Relaxed structures from a DFT study of a neutral Bi atom on Si's site in clean Si(001)-2×1

They can include metastable forms and reference structures, such as a clean host or a free molecule. Learned potentials proposed many of the starting structures, and made any amorphous part.

A slab (BiH32Si223, net moment 1 μB), relaxed in r2SCAN+rVV10 with the first 64 atoms held:
256
Lattice="15.3748 0 0 0 15.3748 0 0 0 32.5" pbc="T T F"
H 1.133 1.922 6
H 2.711 1.922 6
H 4.977 1.922 6
H 6.554 1.922 6
H 8.82 1.922 6
H 10.398 1.922 6
H 12.664 1.922 6
H 14.242 1.922 6
H 1.133 5.766 6
H 2.711 5.766 6
H 4.977 5.766 6
H 6.554 5.766 6
H 8.82 5.766 6
H 10.398 5.766 6
H 12.664 5.766 6
H 14.242 5.766 6
H 1.133 9.609 6
H 2.711 9.609 6
H 4.977 9.609 6
H 6.554 9.609 6
H 8.82 9.609 6
H 10.398 9.609 6
H 12.664 9.609 6
H 14.242 9.609 6
H 1.133 13.453 6
H 2.711 13.453 6
H 4.977 13.453 6
H 6.554 13.453 6
H 8.82 13.453 6
H 10.398 13.453 6
H 12.664 13.453 6
H 14.242 13.453 6
Si 0 1.922 6.968
Si 3.844 1.922 6.968
Si 7.687 1.922 6.968
Si 11.531 1.922 6.968
Si 0 5.766 6.968
Si 3.844 5.766 6.968
Si 7.687 5.766 6.968
Si 11.531 5.766 6.968
Si 0 9.609 6.968
Si 3.844 9.609 6.968
Si 7.687 9.609 6.968
Si 11.531 9.609 6.968
Si 0 13.453 6.968
Si 3.844 13.453 6.968
Si 7.687 13.453 6.968
Si 11.531 13.453 6.968
Si 0 0 8.327
Si 3.844 0 8.327
Si 7.687 0 8.327
Si 11.531 0 8.327
Si 0 3.844 8.327
Si 3.844 3.844 8.327
Si 7.687 3.844 8.327
Si 11.531 3.844 8.327
Si 0 7.687 8.327
Si 3.844 7.687 8.327
Si 7.687 7.687 8.327
Si 11.531 7.687 8.327
Si 0 11.531 8.327
Si 3.844 11.531 8.327
Si 7.687 11.531 8.327
Si 11.531 11.531 8.327
Si 1.922 0 9.681
Si 5.766 0 9.688
Si 9.61 0 9.68
Si 13.453 0 9.688
Si 1.922 3.844 9.681
Si 5.766 3.844 9.688
Si 9.609 3.844 9.68
Si 13.453 3.844 9.688
Si 1.922 7.687 9.68
Si 5.766 7.687 9.688
Si 9.61 7.687 9.68
Si 13.453 7.687 9.688
Si 1.922 11.531 9.681
Si 5.766 11.531 9.688
Si 9.609 11.531 9.68
Si 13.453 11.531 9.688
Si 1.922 1.921 11.036
Si 5.766 1.922 11.049
Si 9.609 1.922 11.036
Si 13.453 1.922 11.049
Si 1.922 5.766 11.036
Si 5.766 5.766 11.05
Si 9.609 5.766 11.035
Si 13.452 5.766 11.049
Si 1.922 9.609 11.036
Si 5.766 9.609 11.05
Si 9.609 9.609 11.036
Si 13.452 9.609 11.049
Si 1.922 13.453 11.036
Si 5.766 13.453 11.049
Si 9.609 13.453 11.035
Si 13.452 13.453 11.049
Si 0.008 1.922 12.401
Si 3.837 1.922 12.402
Si 7.696 1.921 12.401
Si 11.523 1.923 12.401
Si 0.008 5.766 12.401
Si 3.836 5.766 12.402
Si 7.696 5.766 12.402
Si 11.522 5.766 12.401
Si 0.008 9.608 12.4
Si 3.836 9.609 12.402
Si 7.696 9.608 12.402
Si 11.522 9.61 12.401
Si 0.007 13.453 12.401
Si 3.837 13.453 12.402
Si 7.696 13.453 12.401
Si 11.522 13.453 12.401
Si 0.007 0 13.76
Si 3.831 0 13.761
Si 7.697 0 13.761
Si 11.514 0 13.76
Si 0.016 3.844 13.759
Si 3.835 3.844 13.761
Si 7.704 3.844 13.76
Si 11.522 3.844 13.761
Si 0.008 7.687 13.761
Si 3.828 7.688 13.761
Si 7.696 7.687 13.762
Si 11.513 7.688 13.76
Si 0.016 11.53 13.759
Si 3.835 11.532 13.761
Si 7.704 11.53 13.76
Si 11.521 11.531 13.761
Si 1.918 0 15.141
Si 5.765 0 15.097
Si 9.606 0 15.147
Si 13.446 0 15.093
Si 1.925 3.845 15.145
Si 5.771 3.844 15.092
Si 9.613 3.844 15.147
Si 13.458 3.844 15.092
Si 1.917 7.687 15.145
Si 5.761 7.687 15.095
Si 9.605 7.687 15.148
Si 13.446 7.687 15.092
Si 1.925 11.53 15.144
Si 5.771 11.531 15.092
Si 9.613 11.53 15.147
Si 13.458 11.53 15.092
Si 5.771 1.924 16.444
Si 13.452 1.923 16.441
Si 5.766 5.764 16.442
Si 13.45 5.766 16.441
Si 5.766 9.611 16.442
Si 13.45 9.609 16.441
Si 5.77 13.45 16.443
Si 13.452 13.452 16.44
Si 1.922 1.921 16.511
Si 9.61 1.922 16.517
Si 1.922 5.766 16.516
Si 9.607 5.765 16.518
Si 1.922 9.609 16.516
Si 9.607 9.609 16.518
Si 1.922 13.454 16.511
Si 9.61 13.452 16.517
Si 3.882 1.922 17.832
Si 7.654 1.926 17.844
Si 11.57 1.924 17.839
Si 15.337 1.918 17.833
Si 3.883 5.765 17.838
Si 7.647 5.765 17.841
Si 11.568 5.764 17.84
Si 15.334 5.766 17.835
Si 3.882 9.609 17.838
Si 7.646 9.61 17.841
Si 11.568 9.61 17.84
Si 15.334 9.61 17.835
Si 7.653 13.449 17.843
Si 11.57 13.45 17.838
Si 3.882 13.452 17.831
Si 15.337 13.457 17.832
Si 3.925 0 19.186
Si 7.656 0 19.197
Si 11.617 -0.001 19.191
Si 15.34 0 19.198
Si 3.878 3.841 19.193
Si 7.615 3.848 19.208
Si 11.56 3.844 19.204
Si 15.295 3.84 19.188
Si 3.929 7.687 19.197
Si 7.646 7.688 19.198
Si 11.606 7.687 19.196
Si 15.341 7.688 19.195
Si 3.878 11.534 19.193
Si 7.614 11.527 19.207
Si 11.56 11.53 19.203
Si 15.295 11.536 19.187
Si 1.955 0 20.43
Si 9.645 0 20.428
Si 1.891 3.843 20.429
Si 1.953 7.687 20.431
Si 9.631 7.687 20.435
Si 1.891 11.533 20.428
Si 9.585 3.857 20.463
Si 9.585 11.517 20.463
Si 5.79 0 20.661
Si 13.481 0 20.673
Si 5.734 3.842 20.668
Si 13.429 3.833 20.661
Si 5.792 7.688 20.68
Si 13.477 7.688 20.665
Si 5.734 11.533 20.668
Si 13.428 11.542 20.661
Si 1.921 1.922 21.763
Si 9.614 1.915 21.77
Si 1.922 5.764 21.762
Si 9.576 5.789 21.788
Si 1.922 9.611 21.761
Si 9.575 9.585 21.788
Si 1.921 13.453 21.764
Si 9.613 13.459 21.77
Si 5.759 1.916 22.065
Si 13.45 1.92 22.078
Si 5.767 5.756 22.076
Si 13.471 5.757 22.054
Si 5.767 9.619 22.076
Si 13.47 9.619 22.054
Si 5.759 13.459 22.066
Si 13.45 13.454 22.079
Si 3.731 1.815 23.31
Si 11.42 1.8 23.324
Si 0.112 2.027 23.311
Si 7.791 1.998 23.301
Si 0.116 5.653 23.312
Si 7.798 5.664 23.303
Si 11.435 5.797 23.279
Si 3.733 5.87 23.307
Si 3.732 9.507 23.305
Si 11.434 9.58 23.28
Si 0.116 9.72 23.311
Si 7.797 9.711 23.304
Si 0.111 13.346 23.311
Si 7.79 13.374 23.302
Si 3.731 13.562 23.311
Si 11.419 13.576 23.324
Si 0.997 -0.001 24.046
Si 8.688 -0.001 24.049
Si 2.849 3.844 24.048
Si 10.493 3.806 24.047
Si 0.99 7.686 24.046
Si 2.848 11.533 24.046
Si 10.491 11.571 24.048
Si 10.821 7.688 24.513
Si 8.278 3.824 24.719
Si 8.275 11.55 24.724
Si 3.216 0.001 24.769
Si 10.908 0.001 24.797
Si 0.628 3.839 24.772
Si 3.214 7.689 24.759
Si 0.627 11.533 24.773
Bi 8.144 7.687 25.054

A slab (BiH32Si223, net moment 1 μB), relaxed in r2SCAN+rVV10 with the first 64 atoms held:
256
Lattice="15.3748 0 0 0 15.3748 0 0 0 32.5" pbc="T T F"
H 1.133 1.922 6
H 2.711 1.922 6
H 4.977 1.922 6
H 6.554 1.922 6
H 8.82 1.922 6
H 10.398 1.922 6
H 12.664 1.922 6
H 14.242 1.922 6
H 1.133 5.766 6
H 2.711 5.766 6
H 4.977 5.766 6
H 6.554 5.766 6
H 8.82 5.766 6
H 10.398 5.766 6
H 12.664 5.766 6
H 14.242 5.766 6
H 1.133 9.609 6
H 2.711 9.609 6
H 4.977 9.609 6
H 6.554 9.609 6
H 8.82 9.609 6
H 10.398 9.609 6
H 12.664 9.609 6
H 14.242 9.609 6
H 1.133 13.453 6
H 2.711 13.453 6
H 4.977 13.453 6
H 6.554 13.453 6
H 8.82 13.453 6
H 10.398 13.453 6
H 12.664 13.453 6
H 14.242 13.453 6
Si 0 1.922 6.968
Si 3.844 1.922 6.968
Si 7.687 1.922 6.968
Si 11.531 1.922 6.968
Si 0 5.766 6.968
Si 3.844 5.766 6.968
Si 7.687 5.766 6.968
Si 11.531 5.766 6.968
Si 0 9.609 6.968
Si 3.844 9.609 6.968
Si 7.687 9.609 6.968
Si 11.531 9.609 6.968
Si 0 13.453 6.968
Si 3.844 13.453 6.968
Si 7.687 13.453 6.968
Si 11.531 13.453 6.968
Si 0 0 8.327
Si 3.844 0 8.327
Si 7.687 0 8.327
Si 11.531 0 8.327
Si 0 3.844 8.327
Si 3.844 3.844 8.327
Si 7.687 3.844 8.327
Si 11.531 3.844 8.327
Si 0 7.687 8.327
Si 3.844 7.687 8.327
Si 7.687 7.687 8.327
Si 11.531 7.687 8.327
Si 0 11.531 8.327
Si 3.844 11.531 8.327
Si 7.687 11.531 8.327
Si 11.531 11.531 8.327
Si 1.922 0 9.68
Si 5.766 0 9.688
Si 9.609 0 9.68
Si 13.453 0 9.688
Si 1.922 3.844 9.681
Si 5.766 3.844 9.688
Si 9.61 3.844 9.68
Si 13.453 3.844 9.688
Si 1.922 7.687 9.681
Si 5.766 7.687 9.688
Si 9.609 7.687 9.68
Si 13.453 7.687 9.688
Si 1.922 11.531 9.681
Si 5.766 11.531 9.688
Si 9.61 11.531 9.68
Si 13.453 11.531 9.688
Si 1.922 1.921 11.036
Si 5.766 1.922 11.049
Si 9.609 1.922 11.035
Si 13.452 1.922 11.049
Si 1.922 5.766 11.036
Si 5.766 5.766 11.05
Si 9.609 5.766 11.036
Si 13.453 5.766 11.05
Si 1.922 9.609 11.036
Si 5.766 9.609 11.05
Si 9.609 9.609 11.036
Si 13.453 9.609 11.05
Si 1.922 13.454 11.036
Si 5.766 13.453 11.049
Si 9.609 13.453 11.035
Si 13.452 13.453 11.049
Si 0.007 1.921 12.401
Si 3.836 1.922 12.401
Si 7.696 1.922 12.401
Si 11.522 1.922 12.401
Si 0.008 5.765 12.402
Si 3.836 5.767 12.401
Si 7.696 5.765 12.402
Si 11.523 5.766 12.402
Si 0.008 9.609 12.402
Si 3.836 9.609 12.401
Si 7.696 9.609 12.402
Si 11.523 9.609 12.402
Si 0.007 13.453 12.401
Si 3.836 13.453 12.401
Si 7.696 13.452 12.401
Si 11.523 13.453 12.401
Si 0.011 0 13.761
Si 3.836 0 13.76
Si 7.704 0 13.759
Si 11.521 0 13.761
Si 0.009 3.843 13.76
Si 3.828 3.844 13.759
Si 7.697 3.843 13.761
Si 11.514 3.844 13.76
Si 0.016 7.687 13.761
Si 3.836 7.688 13.762
Si 7.706 7.687 13.761
Si 11.523 7.688 13.762
Si 0.009 11.531 13.76
Si 3.828 11.531 13.759
Si 7.697 11.531 13.761
Si 11.514 11.531 13.76
Si 1.924 0 15.14
Si 5.772 0 15.093
Si 9.613 0 15.146
Si 13.453 0 15.098
Si 1.918 3.844 15.144
Si 5.761 3.844 15.092
Si 9.605 3.844 15.147
Si 13.448 3.843 15.091
Si 1.926 7.687 15.146
Si 5.773 7.687 15.094
Si 9.615 7.687 15.148
Si 13.458 7.687 15.095
Si 1.918 11.531 15.144
Si 5.761 11.531 15.092
Si 9.605 11.531 15.147
Si 13.448 11.532 15.092
Si 5.766 1.922 16.44
Si 13.447 1.924 16.444
Si 5.77 5.765 16.442
Si 13.454 5.762 16.441
Si 5.77 9.61 16.442
Si 13.454 9.612 16.44
Si 5.766 13.453 16.44
Si 13.447 13.451 16.445
Si 1.919 1.92 16.51
Si 9.608 1.922 16.517
Si 1.923 5.765 16.515
Si 9.612 5.765 16.518
Si 1.923 9.61 16.515
Si 9.612 9.61 16.518
Si 1.919 13.455 16.51
Si 9.608 13.453 16.517
Si 3.879 1.917 17.83
Si 7.648 1.924 17.838
Si 11.564 1.925 17.845
Si 15.335 1.922 17.834
Si 3.885 5.765 17.835
Si 7.652 5.764 17.841
Si 11.574 5.762 17.84
Si 15.337 5.765 17.836
Si 3.885 9.61 17.835
Si 7.652 9.611 17.84
Si 11.574 9.612 17.84
Si 15.337 9.611 17.836
Si 11.564 13.449 17.845
Si 3.879 13.457 17.83
Si 7.648 13.451 17.839
Si 15.335 13.453 17.834
Si 3.873 0 19.196
Si 7.599 0 19.192
Si 11.56 0 19.199
Si 15.289 0 19.191
Si 3.923 3.837 19.185
Si 7.659 3.843 19.204
Si 11.603 3.846 19.21
Si 15.34 3.841 19.194
Si 3.882 7.687 19.195
Si 7.616 7.688 19.197
Si 11.581 7.687 19.19
Si 15.296 7.688 19.193
Si 3.923 11.538 19.185
Si 7.659 11.532 19.204
Si 11.603 11.528 19.21
Si 15.34 11.534 19.194
Si 1.886 0 20.431
Si 9.571 0.001 20.431
Si 1.953 3.842 20.428
Si 1.895 7.688 20.43
Si 9.6 7.688 20.424
Si 1.953 11.532 20.428
Si 9.633 3.856 20.468
Si 9.632 11.52 20.468
Si 5.732 0 20.669
Si 13.423 0 20.668
Si 5.789 3.83 20.658
Si 13.484 3.841 20.669
Si 5.744 7.687 20.666
Si 13.434 7.687 20.672
Si 5.789 11.545 20.658
Si 13.483 11.534 20.67
Si 1.921 1.922 21.764
Si 9.603 1.915 21.778
Si 1.926 5.764 21.761
Si 9.642 5.797 21.781
Si 1.926 9.611 21.762
Si 9.642 9.578 21.781
Si 1.921 13.452 21.764
Si 9.603 13.461 21.777
Si 5.766 1.917 22.078
Si 13.455 1.918 22.072
Si 5.75 5.752 22.051
Si 13.459 5.759 22.069
Si 5.749 9.622 22.051
Si 13.459 9.615 22.07
Si 5.766 13.457 22.077
Si 13.455 13.456 22.072
Si 0.111 1.815 23.313
Si 7.791 1.775 23.33
Si 3.731 2.028 23.312
Si 11.424 2.013 23.315
Si 3.733 5.654 23.31
Si 11.429 5.697 23.304
Si 7.794 5.762 23.252
Si 0.116 5.87 23.305
Si 0.116 9.503 23.306
Si 7.794 9.61 23.253
Si 3.733 9.724 23.311
Si 11.429 9.678 23.304
Si 3.731 13.348 23.311
Si 11.424 13.364 23.315
Si 0.112 13.558 23.312
Si 7.791 13.598 23.33
Si 2.845 0.001 24.046
Si 0.997 3.842 24.047
Si 8.714 3.777 24.019
Si 2.86 7.689 24.044
Si 0.997 11.53 24.048
Si 8.712 11.595 24.019
Si 10.53 0.001 24.068
Si 10.969 7.687 24.442
Si 10.919 3.85 24.726
Si 10.917 11.525 24.724
Si 0.626 -0.001 24.768
Si 8.306 -0.001 24.815
Si 3.218 3.842 24.772
Si 0.639 7.686 24.759
Si 3.218 11.535 24.773
Bi 8.311 7.686 25.084

A slab (BiH32Si223, net moment 1 μB), relaxed in r2SCAN+rVV10 with the first 64 atoms held:
256
Lattice="15.3748 0 0 0 15.3748 0 0 0 32.5" pbc="T T F"
H 1.133 1.922 6
H 2.711 1.922 6
H 4.977 1.922 6
H 6.554 1.922 6
H 8.82 1.922 6
H 10.398 1.922 6
H 12.664 1.922 6
H 14.242 1.922 6
H 1.133 5.766 6
H 2.711 5.766 6
H 4.977 5.766 6
H 6.554 5.766 6
H 8.82 5.766 6
H 10.398 5.766 6
H 12.664 5.766 6
H 14.242 5.766 6
H 1.133 9.609 6
H 2.711 9.609 6
H 4.977 9.609 6
H 6.554 9.609 6
H 8.82 9.609 6
H 10.398 9.609 6
H 12.664 9.609 6
H 14.242 9.609 6
H 1.133 13.453 6
H 2.711 13.453 6
H 4.977 13.453 6
H 6.554 13.453 6
H 8.82 13.453 6
H 10.398 13.453 6
H 12.664 13.453 6
H 14.242 13.453 6
Si 0 1.922 6.968
Si 3.844 1.922 6.968
Si 7.687 1.922 6.968
Si 11.531 1.922 6.968
Si 0 5.766 6.968
Si 3.844 5.766 6.968
Si 7.687 5.766 6.968
Si 11.531 5.766 6.968
Si 0 9.609 6.968
Si 3.844 9.609 6.968
Si 7.687 9.609 6.968
Si 11.531 9.609 6.968
Si 0 13.453 6.968
Si 3.844 13.453 6.968
Si 7.687 13.453 6.968
Si 11.531 13.453 6.968
Si 0 0 8.327
Si 3.844 0 8.327
Si 7.687 0 8.327
Si 11.531 0 8.327
Si 0 3.844 8.327
Si 3.844 3.844 8.327
Si 7.687 3.844 8.327
Si 11.531 3.844 8.327
Si 0 7.687 8.327
Si 3.844 7.687 8.327
Si 7.687 7.687 8.327
Si 11.531 7.687 8.327
Si 0 11.531 8.327
Si 3.844 11.531 8.327
Si 7.687 11.531 8.327
Si 11.531 11.531 8.327
Si 1.922 0 9.681
Si 5.766 0 9.688
Si 9.609 0 9.68
Si 13.453 0.001 9.688
Si 1.922 3.844 9.681
Si 5.766 3.844 9.688
Si 9.609 3.844 9.68
Si 13.453 3.844 9.688
Si 1.922 7.687 9.681
Si 5.766 7.687 9.688
Si 9.609 7.687 9.68
Si 13.453 7.687 9.688
Si 1.922 11.531 9.681
Si 5.766 11.531 9.688
Si 9.609 11.531 9.68
Si 13.452 11.531 9.688
Si 1.922 1.922 11.037
Si 5.767 1.922 11.049
Si 9.609 1.922 11.036
Si 13.453 1.922 11.05
Si 1.922 5.765 11.036
Si 5.766 5.765 11.049
Si 9.609 5.765 11.035
Si 13.452 5.766 11.049
Si 1.922 9.609 11.037
Si 5.767 9.609 11.049
Si 9.609 9.609 11.036
Si 13.452 9.609 11.05
Si 1.922 13.453 11.037
Si 5.766 13.453 11.049
Si 9.608 13.453 11.035
Si 13.451 13.453 11.048
Si 0.008 1.922 12.402
Si 3.838 1.922 12.401
Si 7.696 1.921 12.402
Si 11.522 1.922 12.402
Si 0.007 5.765 12.401
Si 3.837 5.765 12.401
Si 7.696 5.765 12.402
Si 11.522 5.765 12.402
Si 0.008 9.609 12.402
Si 3.838 9.61 12.401
Si 7.696 9.609 12.402
Si 11.522 9.61 12.402
Si 0.006 13.452 12.398
Si 3.838 13.453 12.402
Si 7.696 13.453 12.401
Si 11.521 13.453 12.401
Si 3.833 0.001 13.761
Si 7.697 -0.001 13.761
Si 11.513 0 13.76
Si 0.014 3.844 13.76
Si 3.837 3.844 13.761
Si 7.705 3.843 13.761
Si 11.521 3.844 13.762
Si 0.008 7.687 13.76
Si 3.83 7.687 13.759
Si 7.697 7.687 13.761
Si 11.513 7.687 13.76
Si 0.012 11.533 13.759
Si 3.837 11.531 13.76
Si 7.704 11.531 13.76
Si 11.519 11.532 13.761
Si 0.008 15.372 13.758
Si 5.765 0 15.098
Si 9.604 0 15.148
Si 1.926 3.843 15.143
Si 5.773 3.843 15.095
Si 9.613 3.843 15.149
Si 13.456 3.844 15.095
Si 1.919 7.687 15.142
Si 5.762 7.687 15.095
Si 9.604 7.687 15.148
Si 13.446 7.687 15.092
Si 1.925 11.535 15.139
Si 5.773 11.533 15.095
Si 9.611 11.532 15.148
Si 13.454 11.531 15.094
Si 1.919 15.371 15.139
Si 13.447 15.373 15.09
Si 5.773 1.924 16.447
Si 13.452 1.918 16.438
Si 5.769 5.765 16.443
Si 13.449 5.767 16.443
Si 5.766 9.61 16.442
Si 13.444 9.608 16.44
Si 5.772 13.453 16.447
Si 13.453 13.454 16.441
Si 1.919 1.917 16.506
Si 9.61 1.922 16.52
Si 1.922 5.766 16.513
Si 9.61 5.765 16.519
Si 1.913 9.614 16.504
Si 9.606 9.609 16.518
Si 1.931 13.453 16.513
Si 9.609 13.453 16.519
Si 3.879 1.911 17.826
Si 11.572 1.917 17.838
Si 15.336 1.916 17.83
Si 3.884 5.765 17.835
Si 7.651 5.765 17.844
Si 11.567 5.767 17.845
Si 15.335 5.765 17.833
Si 3.872 9.624 17.822
Si 7.647 9.611 17.844
Si 11.563 9.605 17.843
Si 15.33 9.61 17.829
Si 3.891 13.454 17.843
Si 7.653 13.456 17.848
Si 11.57 13.454 17.838
Si 15.345 13.452 17.827
Si 7.654 1.924 17.851
Si 3.939 0.003 19.202
Si 7.665 0.003 19.212
Si 3.867 3.83 19.181
Si 11.571 3.839 19.195
Si 15.291 3.839 19.184
Si 7.623 3.85 19.213
Si 3.9 7.704 19.171
Si 7.651 7.687 19.203
Si 11.591 7.686 19.213
Si 15.323 7.689 19.187
Si 3.882 11.531 19.203
Si 7.613 11.531 19.207
Si 11.567 11.531 19.194
Si 15.3 11.532 19.184
Si 11.612 15.373 19.202
Si 15.354 15.369 19.189
Si 1.886 3.832 20.426
Si 1.932 7.692 20.421
Si 1.893 11.531 20.434
Si 9.59 11.537 20.443
Si 1.963 15.371 20.433
Si 9.645 0.006 20.46
Si 9.603 3.838 20.459
Si 9.618 7.697 20.475
Si 5.768 7.732 20.638
Si 5.808 0.01 20.686
Si 5.724 3.811 20.653
Si 13.43 3.838 20.665
Si 13.471 7.682 20.673
Si 5.742 11.536 20.681
Si 13.434 11.535 20.654
Si 13.497 15.364 20.656
Si 1.862 5.764 21.738
Si 1.937 1.917 21.767
Si 9.65 1.926 21.796
Si 9.69 5.758 21.773
Si 1.92 9.606 21.762
Si 9.622 9.628 21.791
Si 1.931 13.451 21.769
Si 9.62 13.452 21.779
Si 5.538 5.785 21.94
Si 13.482 1.908 22.049
Si 5.795 1.925 22.112
Si 13.442 5.755 22.075
Si 5.766 9.616 22.095
Si 13.465 9.618 22.052
Si 13.466 13.446 22.062
Si 5.776 13.459 22.084
Si 3.743 1.814 23.322
Si 11.476 1.795 23.297
Si 0.122 2.019 23.303
Si 7.855 1.983 23.339
Si 0.087 5.651 23.308
Si 11.435 5.837 23.345
Si 3.63 5.886 23.299
Si 3.722 9.5 23.314
Si 11.453 9.529 23.311
Si 0.109 9.715 23.307
Si 7.807 9.81 23.329
Si 0.117 13.343 23.309
Si 7.809 13.344 23.317
Si 11.443 13.545 23.305
Si 3.741 13.56 23.318
Bi 7.675 5.646 23.557
Si 2.824 3.83 24.043
Si 0.976 7.683 24.042
Si 2.847 11.534 24.046
Si 10.552 11.54 24.046
Si 8.732 15.336 24.01
Si 0.998 15.368 24.048
Si 10.661 3.782 24.138
Si 8.852 7.925 24.129
Si 0.608 3.836 24.766
Si 3.194 7.692 24.783
Si 11.052 7.714 24.8
Si 0.628 11.528 24.765
Si 8.336 11.58 24.811
Si 3.218 15.373 24.774
Si 10.939 15.359 24.753
Si 8.499 3.527 25.074
